Relaxed point defects in SrLu2O4 (Cmcm)

Each is one defect in a periodic cell, named by the atoms that it adds and removes. Nearby atoms may have rearranged, and its site needn't be the most stable one. Unless it was free, the lattice is the bulk crystal's, which may come from another functional.

O in place of one Lu atom (Lu19O41Sr10, charge -3), loosely relaxed in r2SCAN:
70
Lattice="-8.2387 -5.4534 0 8.2387 -5.4534 0 0 0 10.968" pbc="T T T"
Lu -1.686 -1.421 0.706
Lu 1.706 -1.396 0.686
Lu -3.079 -6.929 0.758
Lu 3.114 -6.93 0.752
O 0.008 -2.87 1.112
O -3.32 -2.83 1.138
O 3.359 -2.806 1.116
O -1.837 -8.591 1.161
O 1.86 -8.589 1.152
Sr 1.739 -4.165 2.441
Sr 0.013 -9.482 2.458
Sr -1.66 -4.228 2.533
O -0.17 -6.281 2.623
O -6.601 -6.013 2.683
O -3.273 -6.043 2.741
O 3.242 -6.048 2.741
O 6.613 -6.009 2.691
Sr -4.922 -4.253 2.73
Sr 4.943 -4.271 2.73
O 0.129 -5.227 3.678
O -1.68 -8.405 4.294
O 1.649 -8.376 4.287
O -3.292 -2.905 4.262
O 3.275 -2.918 4.253
O -0.009 -2.791 4.263
Lu -1.645 -1.457 4.628
Lu 1.63 -1.46 4.622
Lu -0.023 -7.051 4.739
Lu -3.304 -6.953 4.681
Lu 3.278 -6.936 4.696
O -4.949 -5.485 5.443
O 4.938 -5.485 5.449
O -0.002 -0.046 5.517
O -1.742 -5.595 5.658
O 1.741 -5.602 5.738
Lu 0.001 -4.083 6.124
Lu -3.288 -4.03 6.248
Lu -1.661 -9.524 6.279
Lu 1.647 -9.522 6.274
Lu 3.277 -4.029 6.257
O -1.639 -2.629 6.604
O 1.633 -2.625 6.602
O -3.301 -8.074 6.654
O -0.01 -8.105 6.656
O 3.292 -8.082 6.651
Sr -4.93 -6.709 8.241
Sr -1.638 -6.661 8.189
Sr 1.644 -6.655 8.179
Sr 4.938 -6.721 8.242
O -6.588 -4.985 8.184
O 6.589 -4.991 8.19
O -3.336 -4.88 8.198
O 3.351 -4.883 8.204
O -0.002 -4.849 8.174
Sr 0.002 -1.356 8.187
O 0.004 -8.107 9.561
O -3.217 -7.968 9.707
O 3.242 -7.964 9.705
O -1.643 -2.574 9.737
O 1.659 -2.573 9.732
Lu -1.589 -9.41 10.125
Lu 1.608 -9.396 10.118
Lu 0.005 -4.139 10.227
Lu -3.342 -3.988 10.16
Lu 3.365 -3.979 10.151
O -4.928 -5.494 10.844
O 0.012 -10.888 10.926
O 4.938 -5.496 10.87
O -1.789 -5.293 10.931
O 1.813 -5.278 10.957

O in place of one Lu atom (Lu19O41Sr10, charge -5), loosely relaxed in r2SCAN:
70
Lattice="-8.2387 -5.4534 0 8.2387 -5.4534 0 0 0 10.968" pbc="T T T"
Lu -3.137 -6.946 0.707
Lu -1.83 -1.419 0.729
Lu 1.65 -1.433 0.715
O 1.885 -9.011 1.107
O -1.878 -8.605 1.107
Lu 2.306 -6.965 1.081
O -0.017 -2.887 1.13
O -3.289 -2.927 1.229
O 3.291 -2.875 1.155
O 0.581 -6.803 2.29
Sr -0.008 -9.511 2.407
Sr -1.626 -4.278 2.476
O -3.188 -6.106 2.726
O -6.554 -6.047 2.7
O 3.282 -5.992 2.744
O 6.579 -5.964 2.679
Sr 1.57 -4.186 2.75
Sr 4.906 -4.199 2.735
Sr -4.847 -4.306 2.786
O -0.199 -5.028 4.117
O -1.632 -8.332 4.231
O 0.074 -2.603 4.248
O 1.855 -8.422 4.262
O -3.207 -2.897 4.294
O 3.306 -2.876 4.288
Lu 0.133 -7.014 4.397
Lu -1.599 -1.408 4.619
Lu -3.227 -6.899 4.738
Lu 3.388 -6.913 4.699
Lu 1.707 -1.376 4.677
O -4.907 -5.415 5.44
O 5.004 -5.418 5.42
O 0.039 -10.862 5.488
O 1.892 -5.566 5.628
O -1.926 -5.591 5.888
Lu -0.023 -4.096 6.018
Lu -1.585 -9.443 6.227
Lu 1.684 -9.432 6.242
Lu -3.272 -3.981 6.331
Lu 3.307 -4.005 6.265
O 0.059 -8.012 6.54
O -1.608 -2.579 6.6
O 1.658 -2.612 6.604
O -3.259 -8.068 6.66
O 3.312 -7.998 6.697
O -6.59 -5.033 8.102
O 6.622 -4.969 8.117
O -0.013 -4.834 8.145
Sr -1.662 -6.603 8.173
Sr 1.632 -6.621 8.179
O 3.342 -4.856 8.217
Sr -0.007 -1.383 8.164
Sr -4.924 -6.74 8.282
Sr 4.922 -6.677 8.326
O -3.396 -4.83 8.278
O 0.03 -8.113 9.54
O -3.25 -8.001 9.691
O 1.633 -2.586 9.74
O 3.133 -7.964 9.77
O -1.711 -2.566 9.753
Lu 1.587 -9.484 10.017
Lu -1.604 -9.43 10.085
Lu -0.061 -4.101 10.193
Lu 3.339 -4.052 10.211
Lu -3.448 -3.939 10.253
O 5.025 -5.442 10.736
O -4.912 -5.617 10.774
O 1.678 -5.298 10.832
O -1.826 -5.306 10.924
O -0.032 -0.041 10.869

O in place of one Lu atom (Lu19O41Sr10, charge -2, atomic moments summing to 0.9 μB), loosely relaxed in r2SCAN:
70
Lattice="-8.2387 -5.4534 0 8.2387 -5.4534 0 0 0 10.968" pbc="T T T"
O 1.795 -5.286 0.002
Lu -1.698 -1.407 0.697
Lu 1.701 -1.403 0.694
Lu -3.086 -6.92 0.775
Lu 3.096 -6.913 0.773
O -1.846 -8.598 1.187
O 1.84 -8.58 1.189
O -3.334 -2.822 1.157
O 0.002 -2.848 1.156
O 3.341 -2.817 1.153
O -0.056 -6.939 2.216
Sr 0.003 -9.57 2.506
Sr -1.714 -4.069 2.602
Sr 1.735 -4.057 2.598
O -6.592 -6.051 2.716
O 6.601 -6.053 2.717
Sr -4.93 -4.273 2.728
Sr 4.941 -4.275 2.742
O -3.184 -6.005 2.753
O 3.199 -6.002 2.752
O 0.032 -5.738 2.891
O -1.658 -8.362 4.306
O 1.658 -8.358 4.3
O -3.288 -2.877 4.276
O 0.004 -2.907 4.267
O 3.295 -2.875 4.277
Lu 0 -7.017 4.727
Lu -3.286 -6.915 4.684
Lu 3.289 -6.915 4.681
Lu -1.63 -1.446 4.671
Lu 1.634 -1.446 4.67
O -4.938 -5.459 5.443
O 4.944 -5.458 5.442
O -1.635 -5.502 5.524
O 1.643 -5.504 5.533
O 0.004 -0.034 5.508
Lu -1.656 -9.486 6.287
Lu 1.661 -9.487 6.286
Lu -3.282 -4.003 6.255
Lu 0.004 -4.028 6.256
Lu 3.287 -4.004 6.255
O 0.003 -8.049 6.635
O 3.302 -8.04 6.649
O -1.642 -2.589 6.635
O 1.648 -2.588 6.635
O -3.296 -8.04 6.653
Sr -1.635 -6.664 8.241
Sr 1.64 -6.664 8.235
O 6.583 -4.955 8.193
O -6.58 -4.95 8.194
O -3.314 -4.874 8.189
O 0.003 -4.863 8.233
O 3.318 -4.875 8.189
Sr -4.928 -6.697 8.262
Sr 4.931 -6.7 8.267
Sr 0.004 -1.309 8.26
O 0 -8.102 9.58
O -3.232 -7.967 9.731
O 3.235 -7.968 9.732
O -1.649 -2.572 9.758
O 1.656 -2.571 9.757
Lu -1.598 -9.399 10.146
Lu 1.6 -9.393 10.149
Lu -3.344 -3.98 10.172
Lu 3.347 -3.98 10.169
Lu 0.001 -4.139 10.293
O 0.002 -10.895 10.936
O -4.928 -5.481 10.887
O 4.927 -5.488 10.881
O -1.791 -5.291 10.961

O in place of one Lu atom (Lu19O41Sr10, charge -4, atomic moments summing to 0.9 μB), loosely relaxed in r2SCAN:
70
Lattice="-8.2387 -5.4534 0 8.2387 -5.4534 0 0 0 10.968" pbc="T T T"
Lu -3.123 -6.947 0.738
Lu -1.694 -1.416 0.722
Lu 1.684 -1.435 0.731
Lu 3.096 -6.935 0.752
O -1.879 -8.609 1.127
O 1.879 -8.615 1.134
O -0.002 -2.891 1.115
O -3.323 -2.834 1.143
O 3.31 -2.847 1.145
Sr 0.001 -9.419 2.431
O 0.124 -6.458 2.487
Sr -1.629 -4.321 2.477
Sr 1.589 -4.332 2.587
O -3.256 -6.079 2.736
O 3.283 -6.058 2.74
O -6.587 -5.96 2.674
O 6.597 -5.956 2.671
Sr -4.896 -4.244 2.738
Sr 4.898 -4.229 2.731
O -0.119 -5.009 4.074
O 0.032 -2.616 4.233
O -1.666 -8.374 4.275
O 1.704 -8.39 4.279
O -3.259 -2.917 4.264
O 3.278 -2.913 4.269
Lu 0.021 -6.995 4.641
Lu -1.637 -1.428 4.601
Lu 1.676 -1.409 4.615
Lu -3.285 -6.945 4.717
Lu 3.319 -6.949 4.703
O -4.936 -5.453 5.449
O 4.961 -5.461 5.444
O -8.229 -5.452 5.524
O 1.836 -5.623 5.706
O -1.863 -5.655 5.813
Lu -0.007 -4.069 6.029
Lu -1.631 -9.497 6.26
Lu 1.651 -9.49 6.265
Lu -3.272 -4.031 6.268
Lu 3.283 -4.032 6.258
O 0.012 -8.069 6.626
O -1.629 -2.614 6.585
O 1.643 -2.618 6.591
O -3.298 -8.09 6.666
O 3.306 -8.066 6.669
O 0.005 -4.848 8.149
Sr -4.937 -6.72 8.241
Sr 1.639 -6.651 8.164
Sr 4.937 -6.717 8.238
Sr -1.645 -6.642 8.16
O -6.59 -4.996 8.171
O 6.593 -4.993 8.168
O -3.364 -4.873 8.228
O 3.349 -4.883 8.215
Sr 0 -1.372 8.159
O 0.003 -8.13 9.554
O -3.241 -7.981 9.699
O 3.233 -7.978 9.709
O -1.651 -2.579 9.738
O 1.646 -2.585 9.737
Lu -1.601 -9.423 10.102
Lu 1.6 -9.433 10.107
Lu 0.002 -4.143 10.197
Lu -3.349 -3.987 10.168
Lu 3.343 -3.996 10.169
O 4.927 -5.519 10.843
O -0.003 -10.9 10.914
O -4.929 -5.524 10.854
O -1.8 -5.307 10.943
O 1.789 -5.315 10.915

Sr in place of one O atom (Lu20O39Sr11, charge +2), relaxed in r2SCAN:
70
Lattice="-8.2387 -5.4534 0 8.2387 -5.4534 0 0 0 10.968" pbc="T T T"
O -1.648 -5.508 0.009
O 4.951 -5.427 0.001
Lu 0.133 -6.934 0.373
Lu -3.432 -6.896 0.631
Lu -1.654 -1.39 0.733
Lu 3.31 -6.901 0.785
Lu 1.609 -1.457 0.786
O -1.601 -8.331 1.101
O 1.615 -8.322 1.132
O -3.3 -2.852 1.163
O 3.282 -2.886 1.161
O -0.02 -2.843 1.164
Sr 0.044 -9.749 2.743
Sr -1.335 -6.792 2.733
O 6.585 -6.054 2.741
O -6.567 -6.02 2.742
O 3.28 -6.001 2.741
O -3.366 -5.938 2.744
Sr 4.918 -4.253 2.742
Sr -4.979 -4.178 2.742
Sr 1.665 -4.176 2.742
Sr -1.706 -3.849 2.744
O 1.617 -8.321 4.35
O -3.299 -2.852 4.321
O 3.282 -2.884 4.321
O -0.02 -2.84 4.32
O -1.605 -8.324 4.374
Lu 3.312 -6.9 4.699
Lu 1.61 -1.456 4.699
Lu -1.653 -1.387 4.751
Lu -3.43 -6.893 4.851
Lu 0.136 -6.925 5.101
O -0.003 -10.889 5.487
O -4.962 -5.461 5.517
O -1.649 -5.504 5.478
O 4.95 -5.424 5.477
O 1.705 -5.502 5.655
Lu -1.659 -9.483 6.321
Lu 1.686 -9.503 6.315
Lu -3.285 -3.982 6.288
Lu -0.006 -3.962 6.278
Lu 3.287 -4.012 6.295
O -3.287 -8.02 6.694
O 3.302 -8.037 6.671
O -1.651 -2.565 6.678
O 1.645 -2.572 6.669
O 0.025 -8.08 6.809
Sr -4.953 -6.716 8.225
Sr -1.672 -6.656 8.222
Sr 4.945 -6.718 8.226
Sr 1.719 -6.645 8.225
O -6.583 -4.958 8.224
O 6.59 -4.952 8.222
O -3.312 -4.889 8.226
O -0.014 -4.899 8.225
O 3.363 -4.877 8.225
Sr 0.004 -1.265 8.226
O 0.03 -8.083 9.634
O -3.288 -8.022 9.757
O 3.303 -8.04 9.781
O -1.65 -2.567 9.774
O 1.645 -2.574 9.783
Lu -1.659 -9.487 10.126
Lu 1.688 -9.506 10.134
Lu -3.283 -3.982 10.165
Lu -0.004 -3.965 10.173
Lu 3.287 -4.016 10.155
O 1.702 -5.503 10.796
O -4.961 -5.464 10.934
O -0.003 -10.893 10.958

Sr in place of one O atom (Lu20O39Sr11, charge +4), loosely relaxed in r2SCAN:
70
Lattice="-8.2387 -5.4534 0 8.2387 -5.4534 0 0 0 10.968" pbc="T T T"
O -1.587 -5.48 0.049
O -4.943 -5.445 0.037
O 4.937 -5.422 0.041
O 8.225 -5.446 0.007
Lu 0.086 -6.996 0.182
Lu -3.379 -6.902 0.702
Lu -1.665 -1.403 0.712
Lu 3.265 -6.896 0.807
Lu 1.608 -1.457 0.758
O 1.523 -8.257 1.159
O -1.552 -8.218 1.171
O -0.015 -2.899 1.179
O 3.293 -2.875 1.19
O -3.341 -2.847 1.174
Sr 0.034 -9.79 2.742
Sr -0.907 -6.638 2.743
O -6.552 -6.07 2.74
O 6.568 -6.114 2.741
O -3.083 -5.989 2.74
O 3.123 -5.953 2.74
Sr -4.952 -4.27 2.741
Sr 4.936 -4.287 2.741
Sr 1.716 -4.009 2.741
Sr -1.776 -3.755 2.74
O 1.524 -8.257 4.323
O -1.552 -8.219 4.312
O -0.014 -2.9 4.304
O 3.294 -2.875 4.292
O -3.34 -2.848 4.307
Lu 3.266 -6.896 4.674
Lu 1.608 -1.456 4.722
Lu -3.378 -6.901 4.779
Lu -1.665 -1.404 4.769
Lu 0.086 -6.997 5.301
O -1.587 -5.481 5.435
O -4.943 -5.445 5.445
O 4.938 -5.422 5.44
O 8.224 -5.447 5.475
O 1.64 -5.47 5.566
Lu -1.694 -9.515 6.32
Lu 1.697 -9.543 6.316
Lu -3.3 -3.974 6.28
Lu -0.014 -3.955 6.311
Lu 3.282 -4.004 6.281
O 3.27 -8.039 6.645
O -3.278 -8.021 6.654
O -1.665 -2.565 6.679
O 1.647 -2.568 6.669
O 0.01 -8.165 6.899
Sr -4.945 -6.745 8.225
Sr -1.73 -6.671 8.224
Sr 1.754 -6.661 8.225
Sr 4.927 -6.731 8.225
O -6.564 -4.974 8.225
O -0.014 -4.971 8.226
O 6.557 -4.953 8.226
O -3.329 -4.882 8.225
O 3.346 -4.867 8.225
Sr -0.005 -1.252 8.225
O 0.01 -8.164 9.552
O -3.278 -8.022 9.795
O 3.27 -8.039 9.804
O -1.665 -2.565 9.771
O 1.647 -2.569 9.78
Lu -1.694 -9.514 10.131
Lu 1.697 -9.543 10.134
Lu -0.014 -3.956 10.14
Lu -3.3 -3.974 10.169
Lu 3.282 -4.003 10.168
O 1.64 -5.47 10.883

Sr in place of one O atom (Lu20O39Sr11, charge +3, atomic moments summing to 0.4 μB), loosely relaxed in r2SCAN:
70
Lattice="-8.2387 -5.4534 0 8.2387 -5.4534 0 0 0 10.968" pbc="T T T"
O -0.009 -10.894 0
O -1.618 -5.494 0.011
O 4.942 -5.427 0.015
Lu 0.111 -6.956 0.277
Lu -3.409 -6.899 0.659
Lu -1.662 -1.394 0.722
Lu 3.292 -6.901 0.8
Lu 1.61 -1.46 0.774
O -1.594 -8.282 1.12
O 1.565 -8.288 1.151
O -3.315 -2.857 1.172
O -0.018 -2.857 1.164
O 3.284 -2.883 1.173
Sr 0.043 -9.777 2.742
Sr -1.115 -6.739 2.74
O 6.578 -6.082 2.741
O -6.556 -6.041 2.741
O -3.229 -6.001 2.74
O 3.227 -5.981 2.741
Sr 4.923 -4.266 2.742
Sr -4.951 -4.236 2.741
Sr 1.667 -4.125 2.741
Sr -1.707 -3.815 2.742
O 1.565 -8.286 4.331
O -3.315 -2.857 4.31
O -0.018 -2.856 4.319
O 3.285 -2.882 4.309
O -1.594 -8.28 4.361
Lu 3.292 -6.9 4.683
Lu 1.611 -1.459 4.708
Lu -3.408 -6.897 4.822
Lu -1.661 -1.393 4.76
Lu 0.112 -6.952 5.203
O -0.009 -10.892 5.481
O -1.617 -5.492 5.472
O -4.952 -5.449 5.483
O 4.942 -5.426 5.466
O 1.679 -5.486 5.631
Lu -1.681 -9.494 6.321
Lu 1.689 -9.518 6.312
Lu -3.291 -3.976 6.286
Lu -0.008 -3.953 6.3
Lu 3.284 -4.007 6.292
O -3.287 -8.019 6.681
O 3.288 -8.039 6.655
O -1.659 -2.562 6.679
O 1.646 -2.566 6.67
O 0.017 -8.109 6.851
Sr -4.95 -6.727 8.225
Sr -1.703 -6.659 8.225
Sr 1.737 -6.653 8.225
Sr 4.935 -6.724 8.226
O -6.578 -4.959 8.224
O 6.575 -4.952 8.224
O -3.324 -4.885 8.225
O -0.013 -4.93 8.225
O 3.357 -4.875 8.225
Sr 0 -1.256 8.226
O 0.018 -8.111 9.597
O -3.287 -8.02 9.768
O 3.287 -8.04 9.795
O -1.658 -2.563 9.771
O 1.647 -2.567 9.779
Lu -1.681 -9.495 10.128
Lu 1.69 -9.519 10.137
Lu -3.291 -3.976 10.165
Lu -0.007 -3.954 10.151
Lu 3.283 -4.007 10.159
O 1.678 -5.487 10.821
O -4.952 -5.45 10.966

Lu in place of one O atom (Lu21O39Sr10, charge +1), loosely relaxed in r2SCAN:
70
Lattice="-8.2387 -5.4534 0 8.2387 -5.4534 0 0 0 10.968" pbc="T T T"
Lu -1.77 -1.623 0.697
Lu 1.793 -1.618 0.683
Lu -3.254 -6.964 0.756
Lu 0.01 -6.97 0.777
Lu 3.271 -6.964 0.754
O 0.009 -2.906 1.142
O -1.516 -8.553 1.186
O 1.55 -8.545 1.17
O -3.365 -2.996 1.178
O 3.376 -2.997 1.175
Lu 0.029 -10.234 1.271
O -6.777 -5.894 2.605
O 6.786 -5.892 2.608
O -3.31 -6.043 2.7
O 3.318 -6.041 2.698
Sr -1.644 -4.26 2.729
Sr 1.653 -4.256 2.731
Sr -4.952 -4.232 2.721
Sr 4.958 -4.232 2.724
O 0.005 -6.08 2.752
Sr -0.021 -9.437 3.623
O -3.264 -2.831 4.25
O 3.27 -2.828 4.25
O 0.002 -2.848 4.254
O -1.727 -8.188 4.407
O 1.723 -8.2 4.395
Lu -1.635 -1.428 4.637
Lu 1.639 -1.425 4.64
Lu 3.35 -6.851 4.684
Lu -3.351 -6.845 4.69
Lu 0.003 -6.71 4.809
O -4.977 -5.36 5.362
O -1.646 -5.358 5.444
O 1.651 -5.36 5.442
O 4.981 -5.361 5.359
O 0.006 -10.871 5.489
Lu -3.279 -3.962 6.236
Lu 3.284 -3.964 6.233
Lu -1.715 -9.401 6.332
Lu 1.717 -9.403 6.325
Lu 0.002 -3.9 6.277
O -1.652 -2.507 6.612
O 1.659 -2.51 6.608
O -3.331 -7.976 6.683
O 0.001 -8.001 6.666
O 3.335 -7.977 6.677
O -6.555 -4.989 8.135
O 6.563 -4.984 8.142
Sr -1.647 -6.661 8.241
Sr 1.657 -6.661 8.24
O -3.306 -4.9 8.16
O 0.004 -4.889 8.177
O 3.317 -4.899 8.158
Sr 0.003 -1.269 8.245
Sr -4.926 -6.759 8.254
Sr 4.937 -6.758 8.255
O -1.649 -2.662 9.747
O 1.664 -2.665 9.744
O 0.006 -8.151 9.774
O -3.334 -8.055 9.76
O 3.355 -8.047 9.754
Lu -1.758 -9.497 9.992
Lu 1.773 -9.488 9.979
Lu -3.283 -4.108 10.155
Lu 0.005 -4.067 10.17
Lu 3.296 -4.112 10.153
O -4.808 -5.577 10.88
O -1.606 -5.558 10.92
O 1.622 -5.558 10.914
O 4.832 -5.575 10.879

Lu in place of one O atom (Lu21O39Sr10, charge +3), loosely relaxed in r2SCAN:
70
Lattice="-8.2387 -5.4534 0 8.2387 -5.4534 0 0 0 10.968" pbc="T T T"
O 0 -10.859 0.051
O -4.921 -5.438 0.052
O 4.921 -5.437 0.052
Lu -3.311 -6.872 0.804
Lu 0.001 -6.865 0.834
Lu 3.313 -6.872 0.805
Lu -1.631 -1.478 0.832
Lu 1.631 -1.478 0.832
O -1.64 -8.307 1.212
O 1.642 -8.307 1.212
O -3.291 -2.869 1.189
O 0 -2.89 1.207
O 3.291 -2.868 1.188
Sr 0.001 -9.674 2.731
O -3.275 -5.994 2.736
O 3.278 -5.993 2.736
Sr -4.901 -4.21 2.718
Sr -1.647 -4.216 2.743
Sr 1.648 -4.215 2.742
Sr 4.902 -4.208 2.718
O -6.58 -5.985 2.752
O 0.002 -6.003 2.768
O 6.582 -5.985 2.752
O -1.642 -8.317 4.248
O 1.643 -8.316 4.248
O -3.289 -2.883 4.292
O 0.001 -2.899 4.287
O 3.29 -2.883 4.292
Lu -3.306 -6.88 4.666
Lu 0 -6.888 4.681
Lu 3.307 -6.88 4.666
Lu -1.635 -1.498 4.656
Lu 1.635 -1.497 4.656
O -4.897 -5.466 5.42
O 4.897 -5.466 5.422
O 0 -10.866 5.492
O -1.637 -5.458 5.498
O 1.639 -5.46 5.501
Lu -1.842 -9.507 5.98
Lu 1.844 -9.505 5.98
Lu 0 -4.028 6.249
Lu -3.241 -3.972 6.266
Lu 3.242 -3.973 6.265
O -3.296 -8.034 6.63
O 3.298 -8.033 6.63
O -1.636 -2.557 6.667
O 1.637 -2.557 6.666
Lu 0 -9.136 8.098
Sr -4.953 -6.7 8.221
Sr 4.953 -6.698 8.222
O -6.6 -4.846 8.217
O -3.375 -4.834 8.228
O -0.001 -4.848 8.236
O 3.374 -4.833 8.228
O 6.601 -4.847 8.218
Sr 0 -1.436 8.223
Sr -1.771 -6.526 8.261
Sr 1.771 -6.524 8.26
O -3.287 -8.014 9.809
O 0 -8.002 9.785
O 3.288 -8.015 9.809
O -1.639 -2.545 9.79
O 1.64 -2.545 9.79
Lu -3.263 -3.955 10.189
Lu 0 -4.008 10.217
Lu 3.264 -3.955 10.189
Lu -1.791 -9.489 10.42
Lu 1.791 -9.489 10.419
O -1.642 -5.451 10.944
O 1.642 -5.451 10.943

Lu in place of one O atom (Lu21O39Sr10, charge +5), loosely relaxed in r2SCAN:
70
Lattice="-8.2387 -5.4534 0 8.2387 -5.4534 0 0 0 10.968" pbc="T T T"
O -0.018 -10.883 0.024
O -4.952 -5.439 0.007
O 4.948 -5.417 0.046
Lu 0.14 -6.959 0.234
O -1.558 -5.481 0.183
Lu -3.444 -6.889 0.607
Lu -1.665 -1.408 0.725
Lu 3.291 -6.899 0.804
Lu 1.597 -1.458 0.763
O 1.541 -8.265 1.173
O -1.571 -8.197 1.247
O -3.329 -2.863 1.183
O -0.008 -2.886 1.181
O 3.296 -2.87 1.177
Sr 0.071 -9.828 2.743
Lu -1.246 -6.842 2.733
O -6.51 -6.072 2.74
O -3.093 -6.075 2.741
O 6.575 -6.103 2.74
O 3.13 -5.973 2.74
Sr 4.901 -4.323 2.742
Sr -4.951 -4.234 2.742
Sr 1.709 -4.035 2.742
Sr -1.73 -3.79 2.738
O -1.568 -8.191 4.232
O 1.543 -8.263 4.31
O -3.326 -2.864 4.3
O -0.009 -2.888 4.304
O 3.296 -2.869 4.304
Lu 3.293 -6.898 4.677
Lu 1.597 -1.455 4.719
Lu -1.665 -1.407 4.757
Lu -3.444 -6.886 4.875
Lu 0.137 -6.956 5.246
O -1.564 -5.48 5.316
O 4.948 -5.415 5.436
O -0.019 -10.882 5.456
O -4.951 -5.438 5.474
O 1.665 -5.464 5.575
Lu -1.678 -9.526 6.329
Lu 1.69 -9.526 6.312
Lu -3.295 -3.958 6.291
Lu 3.283 -4.011 6.288
Lu -0.004 -3.948 6.314
O 3.281 -8.036 6.644
O -3.258 -8.026 6.663
O -1.658 -2.562 6.675
O 1.651 -2.566 6.667
O 0 -8.125 6.853
Sr -4.956 -6.723 8.221
Sr -1.698 -6.687 8.22
Sr 1.744 -6.662 8.225
Sr 4.933 -6.727 8.225
O -6.58 -4.952 8.225
O -0.019 -4.959 8.228
O -3.301 -4.896 8.228
O 3.354 -4.875 8.224
O 6.572 -4.945 8.225
Sr 0.005 -1.26 8.225
O -0.001 -8.126 9.593
O -3.259 -8.024 9.783
O 3.282 -8.038 9.806
O -1.657 -2.563 9.776
O 1.652 -2.566 9.782
Lu -1.679 -9.524 10.122
Lu 1.69 -9.525 10.137
Lu -0.003 -3.946 10.141
Lu -3.296 -3.956 10.163
Lu 3.283 -4.012 10.159
O 1.667 -5.465 10.874

Lu in place of one O atom (Lu21O39Sr10, charge +2, atomic moments summing to 0.7 μB), loosely relaxed in r2SCAN:
70
Lattice="-8.2387 -5.4534 0 8.2387 -5.4534 0 0 0 10.968" pbc="T T T"
Lu -1.771 -1.626 0.707
Lu 1.785 -1.626 0.703
Lu -3.257 -6.961 0.763
Lu 0.006 -6.957 0.781
Lu 3.269 -6.962 0.763
O 0.007 -2.899 1.143
O -1.519 -8.541 1.176
O 1.538 -8.538 1.171
O -3.358 -2.985 1.173
O 3.37 -2.985 1.171
Lu 0.013 -10.209 1.279
O -6.786 -5.874 2.592
O 6.797 -5.874 2.593
O 0.005 -6.075 2.744
O -3.315 -6.044 2.697
O 3.325 -6.043 2.696
Sr -1.644 -4.266 2.744
Sr 1.653 -4.266 2.744
Sr -4.945 -4.226 2.742
Sr 4.955 -4.227 2.742
Sr -0.002 -9.464 3.671
O -3.264 -2.831 4.248
O 0.003 -2.847 4.248
O 3.271 -2.831 4.247
O -1.725 -8.202 4.399
O 1.73 -8.204 4.396
Lu -1.636 -1.435 4.644
Lu 1.642 -1.434 4.644
Lu 3.353 -6.851 4.689
Lu -3.347 -6.85 4.689
Lu 0.004 -6.718 4.799
O -4.978 -5.364 5.362
O -1.643 -5.364 5.441
O 1.651 -5.365 5.442
O 4.985 -5.363 5.361
O 0.004 -10.893 5.513
Lu -3.278 -3.964 6.231
Lu 3.285 -3.964 6.229
Lu -1.721 -9.403 6.338
Lu 1.727 -9.403 6.336
Lu 0.003 -3.908 6.265
O -1.651 -2.514 6.606
O 1.659 -2.515 6.605
O -3.329 -7.978 6.684
O 0.003 -8.011 6.66
O 3.336 -7.979 6.682
O -6.557 -4.992 8.149
O 6.567 -4.991 8.15
Sr -4.924 -6.758 8.24
Sr 4.934 -6.758 8.24
Sr -1.642 -6.645 8.219
Sr 1.652 -6.644 8.218
O -3.309 -4.9 8.16
O 0.004 -4.879 8.178
O 3.319 -4.899 8.159
Sr 0.005 -1.275 8.208
O 0.007 -8.162 9.77
O -3.33 -8.06 9.762
O 3.346 -8.058 9.76
O -1.652 -2.664 9.756
O 1.664 -2.666 9.755
Lu -1.758 -9.481 9.977
Lu 1.774 -9.478 9.974
Lu -3.283 -4.103 10.142
Lu 3.297 -4.104 10.142
Lu 0.005 -4.055 10.163
O -4.822 -5.58 10.879
O -1.613 -5.561 10.919
O 1.626 -5.561 10.916
O 4.838 -5.58 10.878

Lu in place of one O atom (Lu21O39Sr10, charge +4, atomic moments summing to 0.4 μB), loosely relaxed in r2SCAN:
70
Lattice="-8.2387 -5.4534 0 8.2387 -5.4534 0 0 0 10.968" pbc="T T T"
O -0.01 -10.88 0.018
O 4.958 -5.418 0.033
O -1.612 -5.497 0.074
Lu 0.154 -6.918 0.327
Lu -3.457 -6.892 0.58
Lu -1.651 -1.401 0.732
Lu 3.314 -6.909 0.794
Lu 1.595 -1.47 0.782
O 1.593 -8.296 1.153
O -1.59 -8.231 1.209
O -3.305 -2.864 1.178
O -0.013 -2.882 1.178
O 3.286 -2.882 1.174
Sr 0.078 -9.801 2.742
Lu -1.383 -6.89 2.738
O 6.585 -6.073 2.741
O -6.52 -6.046 2.741
O -3.196 -6.045 2.741
O 3.2 -6.001 2.741
Sr 4.889 -4.303 2.741
Sr -4.941 -4.215 2.741
Sr 1.644 -4.156 2.741
Sr -1.692 -3.835 2.74
O 1.595 -8.296 4.329
O -1.589 -8.227 4.27
O -3.304 -2.865 4.304
O -0.013 -2.883 4.305
O 3.287 -2.881 4.308
Lu 3.315 -6.909 4.688
Lu 1.596 -1.47 4.7
Lu -1.651 -1.401 4.749
Lu -3.455 -6.89 4.9
Lu 0.154 -6.917 5.153
O -1.613 -5.497 5.418
O 4.959 -5.417 5.449
O -0.01 -10.88 5.463
O -4.958 -5.449 5.498
O 1.681 -5.464 5.58
Lu -1.661 -9.498 6.321
Lu 1.69 -9.506 6.306
Lu -3.284 -3.961 6.294
Lu 3.282 -4.016 6.291
Lu -0.011 -3.95 6.306
O -3.273 -8.03 6.684
O 3.298 -8.032 6.659
O -1.651 -2.555 6.681
O 1.646 -2.568 6.668
O 0.009 -8.087 6.805
Sr -4.965 -6.714 8.225
Sr -1.68 -6.675 8.224
Sr 1.735 -6.665 8.224
Sr 4.942 -6.711 8.225
O -6.584 -4.939 8.224
O -3.305 -4.899 8.226
O -0.006 -4.932 8.226
O 3.348 -4.882 8.225
O 6.583 -4.924 8.224
Sr 0.006 -1.244 8.226
O 0.01 -8.089 9.643
O -3.274 -8.031 9.764
O 3.298 -8.032 9.791
O -1.651 -2.556 9.77
O 1.646 -2.569 9.782
Lu -1.662 -9.498 10.128
Lu 1.69 -9.508 10.143
Lu -0.012 -3.949 10.147
Lu -3.285 -3.961 10.158
Lu 3.281 -4.016 10.158
O 1.681 -5.464 10.871
O -4.959 -5.449 10.953
